Relaxed structures from a DFT study of Zn substituting for Cu at the (101)[010] symmetric tilt grain boundary in θ-CuAl2

They can include metastable forms and reference structures, such as a clean host or a free molecule. Learned potentials proposed many of the starting structures, and made any amorphous part.

A bicrystal and its third vector (Al112Cu55Zn), relaxed in r2SCAN:
168
Lattice="9.0021 -3.8423 -0.0002 6.0014 7.6847 -0.0001 -0.0006 0.0001 26.5084" pbc="T T T"
Cu 6.04 -1.506 0.002
Al 4.075 0.08 0.002
Al 10.076 0.08 0.002
Al 0.999 0.957 0.003
Al 7.001 0.957 0.003
Cu 3.039 2.336 0.002
Cu 9.04 2.336 0.002
Al 7.075 3.923 0.002
Al 13.077 3.923 0.002
Al 4 4.799 0.003
Al 10.001 4.8 0.003
Cu 6.039 6.178 0.002
Al 8.065 -1.408 1.563
Al 5.064 2.434 1.562
Al 11.066 2.434 1.561
Al 8.065 6.276 1.562
Cu 8.966 -3.804 1.953
Cu 5.965 0.038 1.953
Cu 11.967 0.038 1.953
Cu 8.966 3.88 1.953
Al 2.093 1.573 2.364
Al 8.095 1.573 2.364
Al 5.094 5.415 2.364
Al 11.096 5.416 2.364
Al 3.967 0.068 3.492
Al 9.968 0.069 3.494
Al 6.966 3.912 3.492
Al 12.969 3.91 3.493
Cu 8.999 -2.266 3.805
Cu 5.999 1.577 3.804
Cu 12.001 1.576 3.804
Cu 9 5.418 3.803
Al 6.961 -0.771 4.165
Al 3.961 3.071 4.164
Al 9.961 3.07 4.163
Al 6.961 6.913 4.164
Al 2.039 1.579 5.356
Al 8.039 1.581 5.359
Al 5.039 5.423 5.358
Al 11.04 5.422 5.356
Cu 3.003 -0.765 5.686
Cu 9.004 -0.764 5.688
Cu 6.003 3.079 5.687
Cu 12.004 3.077 5.685
Al 8.047 -3.104 6.029
Al 5.045 0.74 6.026
Al 11.047 0.74 6.03
Al 8.045 4.583 6.029
Al 6.967 -0.753 7.215
Al 3.971 3.09 7.216
Al 9.967 3.086 7.215
Al 6.969 6.931 7.22
Cu 3.011 0.747 7.557
Cu 9.011 0.75 7.563
Cu 6.012 4.595 7.561
Cu 12.013 4.59 7.556
Al 3.968 -1.599 7.889
Al 9.978 -1.596 7.885
Al 6.975 2.248 7.893
Al 12.978 2.249 7.891
Al 8.054 -3.078 9.085
Al 5.055 0.755 9.079
Al 11.055 0.758 9.083
Al 8.052 4.597 9.084
Cu 6.005 -1.585 9.432
Cu 9.014 2.247 9.45
Cu 3.029 2.253 9.433
Cu 6.011 6.101 9.449
Al 11.035 3.76 9.742
Al 2.043 -0.083 9.759
Al 8.041 -0.088 9.758
Al 5.052 3.764 9.754
Al 9.952 -1.577 10.837
Al 3.909 -1.593 10.888
Al 6.912 2.244 10.887
Al 12.907 2.261 10.886
Cu 6.041 -0.064 11.305
Cu 3.048 3.79 11.295
Cu 9.044 3.777 11.303
Cu 6.031 7.647 11.316
Al 6.839 -2.519 11.645
Al 3.937 1.38 11.672
Al 9.924 1.364 11.699
Al 6.963 5.236 11.667
Zn 8.923 -2.342 13.256
Al 5.013 -0.995 13.257
Al 11.062 -0.99 13.257
Al 1.976 -0.133 13.269
Al 7.877 -0.035 13.266
Cu 5.932 1.497 13.257
Cu 11.959 1.476 13.257
Al 14.068 2.742 13.257
Al 7.983 2.883 13.257
Al 4.928 3.735 13.268
Al 10.919 3.717 13.263
Cu 8.97 5.308 13.257
Al 3.935 1.38 14.844
Al 9.923 1.365 14.816
Al 6.959 5.232 14.848
Al 6.84 -2.516 14.87
Cu 6.037 -0.062 15.211
Cu 3.045 3.791 15.222
Cu 9.041 3.777 15.212
Cu 6.028 7.648 15.199
Al 3.909 -1.593 15.626
Al 6.912 2.244 15.626
Al 12.906 2.261 15.627
Al 9.951 -1.578 15.675
Al 2.041 -0.082 16.755
Al 8.039 -0.088 16.754
Al 5.05 3.765 16.759
Al 11.033 3.761 16.771
Cu 6.003 -1.584 17.083
Cu 9.012 2.248 17.065
Cu 3.027 2.254 17.083
Cu 6.01 6.102 17.066
Al 8.053 -3.076 17.429
Al 5.054 0.757 17.437
Al 11.054 0.76 17.431
Al 8.051 4.599 17.431
Al 3.967 -1.598 18.626
Al 9.977 -1.596 18.628
Al 6.973 2.249 18.621
Al 12.976 2.25 18.622
Cu 3.009 0.747 18.957
Cu 9.009 0.75 18.95
Cu 6.01 4.595 18.953
Cu 12.011 4.591 18.958
Al 6.966 -0.752 19.299
Al 3.97 3.091 19.299
Al 9.966 3.087 19.299
Al 6.968 6.932 19.294
Al 8.045 -3.104 20.485
Al 5.044 0.74 20.488
Al 11.045 0.74 20.484
Al 8.044 4.583 20.485
Cu 3.002 -0.765 20.829
Cu 9.004 -0.763 20.825
Cu 6.003 3.08 20.827
Cu 12.003 3.077 20.828
Al 2.038 1.58 21.159
Al 8.039 1.582 21.155
Al 5.039 5.424 21.157
Al 11.04 5.423 21.159
Al 6.96 -0.771 22.348
Al 3.96 3.071 22.349
Al 9.96 3.07 22.35
Al 6.96 6.913 22.35
Cu 8.998 -2.266 22.708
Cu 5.999 1.577 22.71
Cu 12 1.576 22.71
Cu 8.999 5.418 22.71
Al 3.966 0.069 23.022
Al 9.967 0.069 23.02
Al 6.966 3.912 23.021
Al 12.968 3.911 23.021
Al 2.092 1.574 24.15
Al 8.094 1.574 24.15
Al 11.095 5.417 24.15
Al 5.093 5.417 24.151
Cu 8.966 -3.803 24.561
Cu 5.965 0.039 24.561
Cu 11.966 0.039 24.56
Cu 8.966 3.881 24.561
Al 8.065 -1.407 24.951
Al 5.064 2.435 24.952
Al 11.066 2.435 24.952
Al 8.064 6.277 24.952

A bicrystal and its third vector (Al28Cu13Zn), relaxed in r2SCAN:
42
Lattice="3.0007 3.8423 -0.0001 -3.0007 3.8423 -0.0012 0.0047 -0.0046 26.6646" pbc="T T T"
Al 1.097 3.926 0.002
Al -1.985 4.802 0.003
Cu 0.058 6.181 0.004
Al -0.917 2.441 1.57
Cu -0.018 0.043 1.961
Al -0.891 5.417 2.369
Al 0.98 3.912 3.503
Cu 0.009 1.58 3.819
Al -2.035 3.073 4.177
Al -0.953 5.432 5.374
Cu 0.007 3.085 5.703
Al 2.048 4.59 6.047
Al -2.034 3.1 7.234
Cu 0.008 4.602 7.579
Al 0.966 2.255 7.912
Al 2.047 4.623 9.108
Cu 0.003 6.122 9.458
Al -0.984 3.776 9.782
Al 0.913 2.278 10.884
Cu 0.001 7.647 11.367
Al 0.814 5.148 11.648
Zn -0.149 1.484 13.34
Al 2.082 2.731 13.336
Al -1.117 3.761 13.315
Al 0.813 5.127 15.019
Cu 0.014 7.635 15.303
Al 0.927 2.265 15.79
Al -0.973 3.763 16.889
Cu 0.017 6.108 17.212
Al 2.06 4.61 17.561
Al 0.98 2.243 18.759
Cu 0.021 4.59 19.092
Al -2.021 3.088 19.436
Al 2.061 4.578 20.623
Cu 0.02 3.074 20.967
Al -0.94 5.42 21.298
Al -2.023 3.061 22.493
Cu 0.021 1.568 22.851
Al 0.992 3.9 23.168
Al -0.878 5.405 24.302
Cu -0.006 0.031 24.71
Al -0.906 2.429 25.1
